Relaxed structures from a DFT study of Co substituting for Si at the coincidence interface of B20 CoSi(001) with Ti-terminated TiN(111)

They can include metastable forms and reference structures, such as a clean host or a free molecule. Learned potentials proposed many of the starting structures, and made any amorphous part.

A periodic cell (Co73N45Si71Ti60, net moment 3.9 μB), relaxed in r2SCAN with the first 54 atoms held:
249
Lattice="8.7644 0 0 -4.3822 13.1466 0 -0.7296 0.1152 23.0593" pbc="T T T"
N 1.45 0.997 18.618
N 7.294 0.954 18.637
N 2.917 3.534 18.581
N 0.014 3.611 18.566
N 5.823 3.569 18.634
N -1.472 6.168 18.585
N 1.44 6.208 18.599
N 4.365 6.162 18.616
N 4.38 0.949 18.683
N -2.945 8.817 18.679
N -0.006 8.824 18.674
N 2.901 8.774 18.662
N -1.475 11.44 18.699
N -4.361 11.509 18.673
N 1.457 11.472 18.734
Ti 2.895 5.268 19.647
Ti -1.435 2.768 19.661
Ti -1.472 7.897 19.737
Ti 2.973 10.552 19.706
Ti 0.004 0.122 19.779
Ti 2.877 0.099 19.753
Ti 4.371 2.693 19.843
Ti 1.453 2.789 19.82
Ti 5.835 5.296 19.815
Ti -0.015 5.352 19.8
Ti 4.337 7.865 19.83
Ti -2.953 10.542 19.849
Ti 1.444 7.903 19.906
Ti -0.01 10.596 19.942
Ti 1.472 13.241 19.915
Co -0.924 4.048 21.729
Co 3.558 4.154 21.725
Si 2.731 1.835 21.796
Si -1.687 6.347 21.818
Si 2.69 6.474 21.803
Si 6.923 1.785 21.872
Co -0.784 8.612 21.863
Co 3.519 8.699 21.856
Co -0.718 12.825 21.891
Co 3.406 12.785 21.879
Si -1.666 10.73 22
Si 2.469 10.727 22.034
Si 1.313 4.169 22.196
Si -3.056 12.839 22.184
Si 5.69 4.057 22.405
Si -3.041 8.518 22.393
Co 0.435 1.923 22.494
Co 0.453 6.366 22.608
Co 4.849 6.366 22.59
Si 1.326 8.508 22.609
Co 4.795 1.92 22.721
Co -3.926 10.729 22.677
Si 1.307 12.811 22.71
Co 0.402 10.696 22.89
Co -1.049 5.259 0.845
Co 3.325 5.26 0.807
Co 3.291 0.839 0.853
Co 7.752 0.88 0.949
Si -0.146 3.106 0.879
Si 4.186 3.127 0.884
Si -0.159 7.499 0.944
Si 4.238 7.516 0.929
Co -1.078 9.62 0.972
Co 3.347 9.648 1.017
Si -0.191 11.89 1.05
Si 4.239 11.87 1.019
Si 1.195 0.92 1.709
Si 1.205 5.29 1.674
Si 5.574 5.291 1.674
Si 5.565 0.926 1.784
Co 2.077 3.042 1.756
Co 6.471 3.056 1.785
Co -2.303 7.427 1.797
Co 2.091 7.433 1.813
Si -3.19 9.683 1.778
Si 1.201 9.671 1.865
Co -2.31 11.816 1.868
Co 2.086 11.833 1.912
Co -0.114 3.981 3.037
Co 4.248 3.981 3.032
Si 3.37 1.745 3.125
Si 7.777 1.75 3.144
Si -0.99 6.108 3.104
Si 3.394 6.111 3.1
Co -0.133 8.344 3.108
Co 4.266 8.352 3.106
Co -0.14 12.763 3.14
Co 4.279 12.758 3.135
Si -0.999 10.502 3.198
Si 3.404 10.512 3.21
Si 2.012 3.929 3.913
Si 6.401 3.932 3.909
Co 1.155 1.79 4.005
Co 5.52 1.789 4.004
Co 1.148 6.166 3.973
Co 5.528 6.167 3.971
Si -2.356 8.309 3.957
Si 2.029 8.308 3.972
Si -2.369 12.7 4.001
Si 2.015 12.701 4.011
Co -3.224 10.557 4.053
Co 1.141 10.557 4.064
Co -1.041 5.248 5.246
Co 3.327 5.248 5.242
Co 3.328 0.878 5.301
Co 7.727 0.87 5.294
Si -0.174 3.106 5.298
Si 4.191 3.107 5.291
Si -0.164 7.49 5.323
Si 4.218 7.496 5.326
Co -1.054 9.63 5.33
Co 3.348 9.637 5.325
Si -0.177 11.877 5.39
Si 4.218 11.879 5.386
Si 1.192 5.311 6.115
Si 5.59 5.292 6.085
Si 1.183 0.921 6.177
Si 5.582 0.906 6.152
Co 6.463 3.043 6.152
Co 2.05 3.054 6.205
Co -2.301 7.458 6.191
Co 2.061 7.46 6.194
Si -3.176 9.696 6.198
Si 1.215 9.7 6.19
Co -2.318 11.822 6.269
Co 2.085 11.825 6.263
Co -0.12 3.987 7.419
Co 4.274 3.986 7.393
Si 3.376 1.74 7.525
Si -0.99 6.126 7.507
Si 3.378 6.129 7.45
Co -0.104 8.392 7.468
Co 4.295 8.379 7.491
Co -0.096 12.746 7.514
Co 4.273 12.765 7.537
Si 7.774 1.742 7.588
Si -0.996 10.512 7.633
Si 3.409 10.519 7.618
Co 5.566 1.768 8.345
Si 6.42 3.916 8.26
Si 1.946 3.965 8.335
Co 5.529 6.162 8.27
Co 1.097 1.825 8.445
Co 1.106 6.2 8.352
Si -2.316 8.281 8.372
Si 2.028 8.296 8.364
Si -2.386 12.679 8.412
Si 2.059 12.706 8.416
Co -3.239 10.542 8.504
Co 1.144 10.541 8.462
Co 3.358 5.237 9.496
Co 3.335 0.846 9.627
Si 4.253 3.115 9.636
Co -1.08 5.183 9.612
Co 3.39 9.559 9.727
Si 4.284 7.418 9.753
Co -0.959 9.506 9.763
Co 7.769 0.856 9.865
Si -0.143 11.861 9.961
Si -0.055 7.279 10.145
Si 4.256 11.729 10.202
Si -0.107 3.151 10.25
Si 5.417 5.189 10.324
Si 5.458 0.986 10.482
Co 2.256 3.065 10.472
Co 6.341 3.116 10.482
Co 1.194 5.125 10.543
Co -2.305 7.218 10.502
Co 2.211 7.312 10.5
Si 1.262 9.557 10.55
Si 1.29 0.947 10.573
Si -3.121 9.438 10.566
Co -2.26 11.75 10.631
Co 2.014 11.858 10.61
Ti 4.388 2.678 12.438
Ti 2.909 5.364 12.422
Ti 2.912 0.089 12.522
Ti -0.021 5.361 12.476
Ti 4.368 8.021 12.454
Ti -1.5 8.051 12.543
Ti -0.009 10.626 12.534
Ti -4.392 13.146 12.531
Ti 1.408 2.709 12.607
Ti 7.302 2.659 12.595
Ti 1.436 8.01 12.623
Ti 2.905 10.576 12.573
Ti 5.883 5.368 12.665
Ti -2.946 10.657 12.715
Ti 1.484 13.156 12.697
N 4.373 4.452 13.627
N -0.012 1.784 13.741
N 2.918 1.834 13.675
N 5.83 1.819 13.726
N -1.45 4.421 13.69
N 1.452 4.489 13.682
N -0.032 7.101 13.695
N 2.915 7.104 13.693
N 5.824 7.149 13.705
N -1.477 9.762 13.743
N -0.018 12.355 13.726
N 4.359 9.715 13.76
N 1.448 9.752 13.779
N 2.931 12.31 13.789
N -2.924 12.395 13.775
Ti 1.457 0.956 14.933
Ti 4.364 0.963 14.945
Ti -0.027 3.593 14.926
Ti 2.941 3.592 14.86
Ti 5.82 3.559 14.893
Ti -1.471 6.206 14.904
Ti 1.452 6.205 14.869
Ti 4.358 6.208 14.878
Ti -2.938 8.838 14.946
Ti 2.914 8.834 14.94
Ti -0.024 8.857 14.943
Ti 7.308 0.939 14.957
Ti -1.444 11.482 14.961
Ti 1.436 11.451 14.965
Ti 4.359 11.481 14.994
N -0.01 5.347 16.148
N 2.914 5.337 16.128
N 5.825 5.338 16.147
N 1.465 2.713 16.155
N 4.37 2.702 16.155
N 7.289 2.704 16.16
N -1.476 7.962 16.184
N 1.443 7.968 16.186
N 4.368 7.958 16.176
N -2.926 10.589 16.221
N -0.013 10.587 16.228
N 2.908 10.578 16.215
N -4.387 13.222 16.202
N -1.458 13.216 16.2
N 1.442 13.212 16.212
Ti 0.007 1.824 17.406
Ti 2.915 1.831 17.417
Ti 5.825 1.818 17.419
Ti 1.441 4.445 17.355
Ti 4.391 4.442 17.401
Ti -1.483 4.47 17.404
Ti -0.004 7.084 17.418
Ti 2.905 7.09 17.418
Ti 5.818 7.078 17.426
Ti -2.933 12.328 17.433
Ti -1.467 9.724 17.485
Ti 1.436 9.718 17.485
Ti 4.373 9.707 17.469
Ti 0.006 12.33 17.506
Ti 2.905 12.356 17.473

A periodic cell (Co73N45Si71Ti60, net moment 10.6 μB), relaxed in r2SCAN with the first 54 atoms held:
249
Lattice="8.7644 0 0 -4.3822 13.1466 0 -0.7296 0.1152 23.0593" pbc="T T T"
N 1.45 0.997 18.618
N 7.294 0.954 18.637
N 2.917 3.534 18.581
N 0.014 3.611 18.566
N 5.823 3.569 18.634
N -1.472 6.168 18.585
N 1.44 6.208 18.599
N 4.365 6.162 18.616
N 4.38 0.949 18.683
N -2.945 8.817 18.679
N -0.006 8.824 18.674
N 2.901 8.774 18.662
N -1.475 11.44 18.699
N -4.361 11.509 18.673
N 1.457 11.472 18.734
Ti 2.895 5.268 19.647
Ti -1.435 2.768 19.661
Ti -1.472 7.897 19.737
Ti 2.973 10.552 19.706
Ti 0.004 0.122 19.779
Ti 2.877 0.099 19.753
Ti 4.371 2.693 19.843
Ti 1.453 2.789 19.82
Ti 5.835 5.296 19.815
Ti -0.015 5.352 19.8
Ti 4.337 7.865 19.83
Ti -2.953 10.542 19.849
Ti 1.444 7.903 19.906
Ti -0.01 10.596 19.942
Ti 1.472 13.241 19.915
Co -0.924 4.048 21.729
Co 3.558 4.154 21.725
Si 2.731 1.835 21.796
Si -1.687 6.347 21.818
Si 2.69 6.474 21.803
Si 6.923 1.785 21.872
Co -0.784 8.612 21.863
Co 3.519 8.699 21.856
Co -0.718 12.825 21.891
Co 3.406 12.785 21.879
Si -1.666 10.73 22
Si 2.469 10.727 22.034
Si 1.313 4.169 22.196
Si -3.056 12.839 22.184
Si 5.69 4.057 22.405
Si -3.041 8.518 22.393
Co 0.435 1.923 22.494
Co 0.453 6.366 22.608
Co 4.849 6.366 22.59
Si 1.326 8.508 22.609
Co 4.795 1.92 22.721
Co -3.926 10.729 22.677
Si 1.307 12.811 22.71
Co 0.402 10.696 22.89
Co -1.049 5.262 0.845
Co 3.326 5.264 0.807
Co 3.289 0.84 0.853
Co 7.751 0.88 0.948
Si -0.147 3.107 0.876
Si 4.185 3.129 0.881
Si -0.161 7.503 0.944
Si 4.238 7.519 0.93
Co -1.079 9.624 0.974
Co 3.345 9.65 1.018
Si 4.237 11.871 1.02
Si -0.193 11.891 1.05
Si 1.193 0.921 1.708
Si 1.205 5.294 1.671
Si 5.574 5.296 1.672
Si 5.564 0.928 1.783
Co 2.076 3.045 1.751
Co 6.47 3.059 1.781
Co -2.305 7.434 1.799
Co 2.088 7.438 1.814
Si -3.192 9.685 1.781
Si 1.199 9.676 1.867
Co -2.314 11.817 1.872
Co 2.084 11.836 1.912
Co -0.114 3.986 3.03
Co 4.245 3.987 3.028
Si 3.368 1.747 3.12
Si 7.774 1.753 3.141
Si -0.991 6.114 3.101
Si 3.394 6.12 3.097
Co -0.135 8.35 3.111
Co 4.263 8.358 3.109
Co -0.14 12.766 3.141
Co 4.275 12.76 3.137
Si -1.002 10.507 3.203
Si 3.399 10.517 3.213
Si 2.012 3.935 3.903
Si 6.398 3.94 3.897
Co 1.152 1.79 3.997
Co 5.521 1.798 4.003
Co 1.142 6.176 3.971
Co 5.53 6.174 3.966
Si -2.357 8.318 3.964
Si 2.026 8.318 3.973
Si -2.375 12.701 4.003
Si 2.013 12.704 4.016
Co -3.236 10.562 4.057
Co 1.143 10.567 4.066
Co -1.047 5.241 5.245
Co 3.334 5.261 5.235
Co 3.323 0.88 5.293
Co 7.723 0.879 5.293
Si -0.174 3.108 5.284
Si 4.191 3.114 5.278
Si -0.171 7.503 5.332
Si 4.222 7.511 5.325
Co -1.047 9.647 5.333
Co 3.335 9.648 5.334
Si -0.182 11.88 5.393
Si 4.206 11.885 5.401
Si 5.577 0.918 6.146
Si 1.198 5.314 6.091
Si 5.592 5.313 6.085
Si 1.174 0.917 6.174
Co 2.044 3.045 6.171
Co 6.475 3.06 6.171
Co -2.305 7.463 6.193
Co 2.055 7.467 6.199
Si -3.176 9.699 6.2
Si 1.2 9.716 6.201
Co -2.324 11.829 6.271
Co 2.071 11.841 6.298
Co -0.11 4.007 7.402
Co 4.294 3.987 7.38
Si 3.402 6.145 7.433
Si 3.372 1.742 7.507
Si -0.995 6.134 7.511
Co -0.089 8.387 7.499
Co 4.282 8.386 7.489
Co -0.094 12.763 7.517
Si 7.766 1.738 7.603
Si -0.991 10.526 7.63
Si 3.403 10.538 7.637
Co 4.27 12.779 7.553
Co 5.545 1.82 8.289
Si 2.004 3.92 8.259
Si 6.439 3.949 8.283
Co 1.117 6.193 8.327
Co 5.538 6.161 8.283
Si -2.329 8.291 8.371
Si 2.042 8.307 8.361
Si -2.394 12.67 8.416
Co 1.09 1.843 8.456
Co -3.236 10.536 8.495
Co 1.141 10.57 8.474
Si 2.009 12.758 8.498
Co 3.349 5.218 9.461
Co 3.309 0.851 9.619
Si 4.266 3.071 9.686
Co -0.974 5.198 9.656
Co -0.968 9.552 9.746
Co 3.382 9.552 9.738
Si 4.262 7.409 9.759
Co 7.777 0.854 9.891
Si -0.104 7.406 9.994
Si -0.086 11.954 10.073
Si 4.282 11.739 10.165
Si -0.11 3.105 10.259
Si 5.417 5.192 10.325
Si 1.285 5.195 10.368
Co 2.224 3.101 10.47
Co 6.371 3.157 10.478
Co -2.307 7.22 10.505
Co 2.152 7.302 10.5
Si 1.286 0.945 10.581
Co 5.413 0.971 10.594
Si -3.127 9.444 10.565
Si 1.248 9.561 10.557
Co -2.252 11.747 10.627
Co 2.088 11.78 10.623
Ti 2.91 5.325 12.436
Ti 2.922 0.078 12.516
Ti 4.392 2.687 12.454
Ti -0.038 5.366 12.498
Ti 4.368 8.017 12.454
Ti -1.5 8.052 12.54
Ti -4.399 13.126 12.518
Ti 7.303 2.647 12.596
Ti 1.415 2.677 12.619
Ti 1.447 8.019 12.635
Ti -0.008 10.618 12.556
Ti 2.908 10.572 12.581
Ti 1.465 13.168 12.637
Ti 5.891 5.372 12.665
Ti -2.942 10.651 12.719
N 4.38 4.452 13.637
N -0.014 1.775 13.739
N 2.922 1.825 13.68
N 5.829 1.816 13.733
N -1.448 4.415 13.691
N 1.446 4.48 13.668
N -0.025 7.099 13.686
N 2.917 7.096 13.688
N 5.827 7.149 13.704
N -1.478 9.755 13.747
N -0.017 12.353 13.731
N 4.364 9.71 13.765
N 1.454 9.752 13.786
N 2.921 12.31 13.787
N -2.922 12.387 13.772
Ti 1.454 0.944 14.935
Ti 7.306 0.935 14.943
Ti 4.365 0.955 14.935
Ti -0.022 3.599 14.929
Ti 2.934 3.592 14.863
Ti 5.827 3.567 14.898
Ti -1.47 6.208 14.906
Ti 1.457 6.2 14.871
Ti 4.357 6.205 14.878
Ti -2.933 8.834 14.949
Ti 2.917 8.832 14.947
Ti -0.024 8.853 14.946
Ti -1.45 11.477 14.965
Ti 1.442 11.452 14.966
Ti 4.365 11.478 14.99
N -0.008 5.345 16.148
N 2.915 5.334 16.129
N 5.827 5.338 16.15
N 1.465 2.71 16.155
N 4.372 2.7 16.151
N 7.29 2.701 16.159
N -1.475 7.961 16.186
N 1.444 7.966 16.187
N 4.37 7.957 16.178
N -2.926 10.587 16.224
N -0.011 10.587 16.227
N 2.908 10.576 16.215
N -4.389 13.219 16.201
N -1.458 13.214 16.201
N 1.442 13.211 16.211
Ti 0.007 1.823 17.405
Ti 2.915 1.831 17.418
Ti 5.826 1.815 17.418
Ti 1.442 4.444 17.358
Ti 4.392 4.441 17.402
Ti -1.482 4.469 17.404
Ti -0.003 7.081 17.416
Ti 2.906 7.088 17.419
Ti 5.817 7.075 17.426
Ti -2.932 12.327 17.434
Ti -1.466 9.724 17.486
Ti 1.436 9.718 17.487
Ti 4.373 9.708 17.468
Ti 0.005 12.329 17.506
Ti 2.906 12.356 17.47

A periodic cell (Co73N45Si71Ti60, net moment 3.6 μB), relaxed in r2SCAN with the first 54 atoms held:
249
Lattice="8.7644 0 0 -4.3822 13.1466 0 -0.7296 0.1152 23.0593" pbc="T T T"
N 1.45 0.997 18.618
N 7.294 0.954 18.637
N 2.917 3.534 18.581
N 0.014 3.611 18.566
N 5.823 3.569 18.634
N -1.472 6.168 18.585
N 1.44 6.208 18.599
N 4.365 6.162 18.616
N 4.38 0.949 18.683
N -2.945 8.817 18.679
N -0.006 8.824 18.674
N 2.901 8.774 18.662
N -1.475 11.44 18.699
N -4.361 11.509 18.673
N 1.457 11.472 18.734
Ti 2.895 5.268 19.647
Ti -1.435 2.768 19.661
Ti -1.472 7.897 19.737
Ti 2.973 10.552 19.706
Ti 0.004 0.122 19.779
Ti 2.877 0.099 19.753
Ti 4.371 2.693 19.843
Ti 1.453 2.789 19.82
Ti 5.835 5.296 19.815
Ti -0.015 5.352 19.8
Ti 4.337 7.865 19.83
Ti -2.953 10.542 19.849
Ti 1.444 7.903 19.906
Ti -0.01 10.596 19.942
Ti 1.472 13.241 19.915
Co -0.924 4.048 21.729
Co 3.558 4.154 21.725
Si 2.731 1.835 21.796
Si -1.687 6.347 21.818
Si 2.69 6.474 21.803
Si 6.923 1.785 21.872
Co -0.784 8.612 21.863
Co 3.519 8.699 21.856
Co -0.718 12.825 21.891
Co 3.406 12.785 21.879
Si -1.666 10.73 22
Si 2.469 10.727 22.034
Si 1.313 4.169 22.196
Si -3.056 12.839 22.184
Si 5.69 4.057 22.405
Si -3.041 8.518 22.393
Co 0.435 1.923 22.494
Co 0.453 6.366 22.608
Co 4.849 6.366 22.59
Si 1.326 8.508 22.609
Co 4.795 1.92 22.721
Co -3.926 10.729 22.677
Si 1.307 12.811 22.71
Co 0.402 10.696 22.89
Co -1.056 5.258 0.844
Co 3.325 5.261 0.807
Co 3.28 0.833 0.855
Co 7.743 0.882 0.948
Si -0.15 3.102 0.881
Si 4.18 3.127 0.885
Si -0.162 7.499 0.945
Si 4.231 7.514 0.932
Co -1.085 9.618 0.973
Co 3.34 9.647 1.018
Si -0.199 11.883 1.047
Si 4.232 11.868 1.02
Si 1.186 0.916 1.711
Si 1.202 5.291 1.672
Si 5.566 5.29 1.677
Si 5.561 0.922 1.784
Co 2.068 3.04 1.753
Co 6.465 3.053 1.782
Co -2.309 7.424 1.798
Co 2.08 7.435 1.817
Si -3.199 9.679 1.782
Si 1.191 9.668 1.867
Co -2.315 11.813 1.872
Co 2.076 11.828 1.911
Co -0.123 3.982 3.033
Co 4.24 3.979 3.034
Si 3.358 1.744 3.125
Si 7.765 1.749 3.145
Si -1.001 6.107 3.109
Si 3.384 6.112 3.1
Co -0.149 8.342 3.114
Co 4.253 8.349 3.11
Co -0.154 12.763 3.131
Co 4.262 12.757 3.135
Si -1.015 10.496 3.201
Si 3.388 10.508 3.213
Si 2.004 3.929 3.907
Si 6.39 3.929 3.909
Co 1.14 1.786 4
Co 5.512 1.786 4.004
Co 1.134 6.17 3.978
Co 5.515 6.164 3.972
Si -2.373 8.305 3.967
Si 2.01 8.304 3.977
Si -2.388 12.694 4
Si 2.002 12.696 4.009
Co -3.247 10.548 4.057
Co 1.127 10.553 4.064
Co -1.057 5.24 5.248
Co 3.315 5.256 5.24
Co 3.314 0.869 5.295
Co 7.713 0.869 5.295
Si -0.187 3.104 5.296
Si 4.184 3.106 5.283
Si -0.189 7.487 5.338
Si 4.199 7.495 5.335
Co -1.071 9.634 5.333
Co 3.316 9.624 5.332
Si -0.198 11.87 5.382
Si 4.195 11.869 5.387
Si 1.175 5.304 6.104
Si 5.575 5.287 6.088
Si 1.167 0.911 6.171
Si 5.568 0.905 6.151
Co 2.039 3.041 6.16
Co 6.457 3.041 6.167
Co -2.331 7.444 6.193
Co 2.034 7.467 6.234
Si -3.203 9.684 6.202
Si 1.182 9.699 6.202
Co -2.344 11.819 6.264
Co 2.063 11.823 6.256
Co -0.137 3.99 7.424
Co 4.266 3.971 7.387
Si 3.373 6.135 7.444
Si 3.357 1.726 7.513
Si -1.02 6.116 7.526
Co -0.122 8.375 7.494
Co 4.244 8.383 7.507
Co -0.115 12.746 7.503
Co 4.248 12.761 7.53
Si 7.756 1.734 7.594
Si -1.023 10.513 7.604
Si 3.356 10.506 7.642
Si 1.978 3.898 8.248
Co 5.546 1.767 8.347
Si 6.424 3.929 8.291
Co 5.512 6.127 8.289
Co 1.084 6.187 8.344
Si -2.377 8.255 8.358
Co 1.115 10.563 8.448
Si -2.413 12.669 8.412
Si 2.035 12.703 8.413
Co 1.081 1.806 8.452
Si 1.954 8.327 8.465
Co -3.295 10.546 8.502
Co 3.316 5.194 9.454
Co 3.325 0.826 9.62
Si 4.223 3.092 9.641
Co -0.996 5.193 9.69
Co -1.099 9.535 9.688
Si 4.241 7.389 9.764
Co 3.354 9.542 9.8
Co 7.732 0.834 9.872
Si -0.157 11.797 9.997
Si -0.096 7.464 10.059
Si -0.139 3.07 10.231
Si 4.232 11.73 10.204
Si 5.374 5.171 10.341
Si 1.255 5.147 10.364
Si 5.427 0.974 10.487
Co 2.203 3.067 10.459
Co 6.321 3.116 10.479
Co -2.335 7.201 10.502
Co 2.171 7.215 10.529
Si 1.279 0.925 10.574
Si -3.176 9.431 10.568
Co -2.29 11.755 10.629
Co 2.002 11.848 10.617
Co 1.095 9.503 10.671
Ti 4.394 2.69 12.444
Ti 2.918 5.331 12.42
Ti 2.918 0.083 12.518
Ti -0.024 5.391 12.505
Ti 4.366 8.007 12.458
Ti -1.49 8.063 12.511
Ti 0.001 10.634 12.537
Ti -4.388 13.138 12.539
Ti 1.416 2.682 12.607
Ti 7.315 2.666 12.599
Ti 1.452 8.027 12.623
Ti 2.907 10.58 12.568
Ti 5.901 5.374 12.661
Ti -2.943 10.655 12.714
Ti 1.49 13.163 12.699
N 4.387 4.454 13.635
N -0.011 1.783 13.744
N 2.926 1.829 13.676
N 5.836 1.823 13.727
N -1.438 4.421 13.69
N 1.454 4.486 13.664
N -0.024 7.114 13.686
N 2.928 7.098 13.695
N 5.833 7.15 13.699
N -1.468 9.763 13.738
N -0.014 12.36 13.731
N 4.361 9.713 13.757
N 1.456 9.754 13.777
N 2.932 12.316 13.794
N -2.918 12.391 13.776
Ti 1.459 0.953 14.935
Ti 4.371 0.961 14.945
Ti -0.014 3.604 14.928
Ti 2.937 3.597 14.855
Ti 5.83 3.563 14.893
Ti -1.467 6.21 14.904
Ti 1.466 6.208 14.87
Ti 4.361 6.207 14.874
Ti -2.932 8.833 14.942
Ti 2.921 8.838 14.943
Ti -0.021 8.857 14.94
Ti 7.312 0.942 14.96
Ti -1.443 11.487 14.966
Ti 1.443 11.456 14.967
Ti 4.362 11.48 14.99
N -0.005 5.35 16.146
N 2.918 5.336 16.128
N 5.831 5.339 16.147
N 1.468 2.714 16.155
N 4.374 2.706 16.152
N 7.293 2.706 16.16
N -1.474 7.964 16.182
N 1.446 7.968 16.186
N 4.373 7.957 16.176
N -2.924 10.588 16.22
N -0.011 10.588 16.229
N 2.911 10.578 16.217
N -4.384 13.221 16.204
N -1.455 13.217 16.202
N 1.444 13.216 16.216
Ti 0.009 1.827 17.407
Ti 2.917 1.831 17.417
Ti 5.826 1.817 17.422
Ti 1.444 4.446 17.357
Ti 4.394 4.444 17.399
Ti -1.48 4.47 17.403
Ti -0.003 7.084 17.415
Ti 2.907 7.09 17.417
Ti 5.819 7.079 17.426
Ti -2.931 12.327 17.433
Ti -1.465 9.723 17.484
Ti 1.437 9.718 17.485
Ti 4.375 9.708 17.467
Ti 0.007 12.33 17.508
Ti 2.906 12.356 17.471
